Relaxed structures: I41/amd Sn(101) on P-3m1 La2O3(0001)

4 cells of Sn(101) on 6 of La2O3(0001), with [10-1] along [1-100]; the film is strained by +2.2% and +0.9% in the plane and −1.3% along its normal. The learned potential PET-MAD placed the film on the substrate, for up to three pairs of terminations. DFT then relaxed up to 6 Å on each side of the interface, with the rest of the substrate held and the rest of the film rigid, and the same atoms of each slab alone.

The strained slab of I41/amd Sn(101) alone (Sn40), relaxed in r2SCAN+rVV10:
40
Lattice="0 6.7967 0 -11.7723 0 0 0 0 25.6" pbc="T T F"
Sn -9.318 0.963 7.323
Sn -3.431 0.964 7.323
Sn -6.375 4.362 7.323
Sn -0.489 4.362 7.323
Sn -6.375 1.429 7.57
Sn -0.489 1.429 7.571
Sn -9.318 4.827 7.57
Sn -3.432 4.827 7.57
Sn -9.316 2.773 9.779
Sn -3.429 2.773 9.78
Sn -6.372 6.172 9.779
Sn -0.486 6.172 9.78
Sn -6.372 3.076 10.248
Sn -0.486 3.076 10.248
Sn -9.315 6.474 10.248
Sn -3.429 6.474 10.248
Sn -6.369 0.902 12.45
Sn -0.483 0.902 12.45
Sn -9.312 4.3 12.45
Sn -3.426 4.3 12.45
Sn -9.314 1.313 13.131
Sn -3.428 1.313 13.131
Sn -6.371 4.712 13.131
Sn -0.485 4.712 13.131
Sn -6.37 2.529 15.336
Sn -0.484 2.529 15.336
Sn -9.313 5.927 15.336
Sn -3.427 5.927 15.336
Sn -9.314 2.891 15.825
Sn -3.428 2.891 15.825
Sn -6.371 6.29 15.825
Sn -0.485 6.29 15.825
Sn -9.306 0.714 17.988
Sn -3.42 0.714 17.988
Sn -6.363 4.112 17.988
Sn -0.477 4.112 17.988
Sn -6.366 1.179 18.381
Sn -0.479 1.179 18.381
Sn -9.309 4.578 18.381
Sn -3.422 4.578 18.381
